Relaxed crystal structures

LiLuCl4 (P2/c), relaxed in r2SCAN:
{"group": "P2/c", "cell": {"a": 6.037, "b": 7.387, "c": 6.491, "beta": 93.07}, "sites": [["Li", "2e", 0, 0.1057, 0.25], ["Lu", "2f", 0.5, 0.6546, 0.25], ["Cl", "4g", 0.2364, 0.1188, 0.5777], ["Cl", "4g", 0.2653, 0.3874, 0.0707]]}

LuAlO3 (P63cm), relaxed in r2SCAN:
{"group": "P6_3cm", "cell": {"a": 5.813, "c": 11.46}, "sites": [["Lu", "2a", 0, 0, 0], ["Lu", "4b", "1/3", "2/3", 0.0436], ["Al", "6c", 0.3345, 0, 0.2762], ["O", "2a", 0, 0, 0.2964], ["O", "4b", "1/3", "2/3", 0.2607], ["O", "6c", 0.3051, 0, 0.1178], ["O", "6c", 0.3608, 0, 0.434]]}
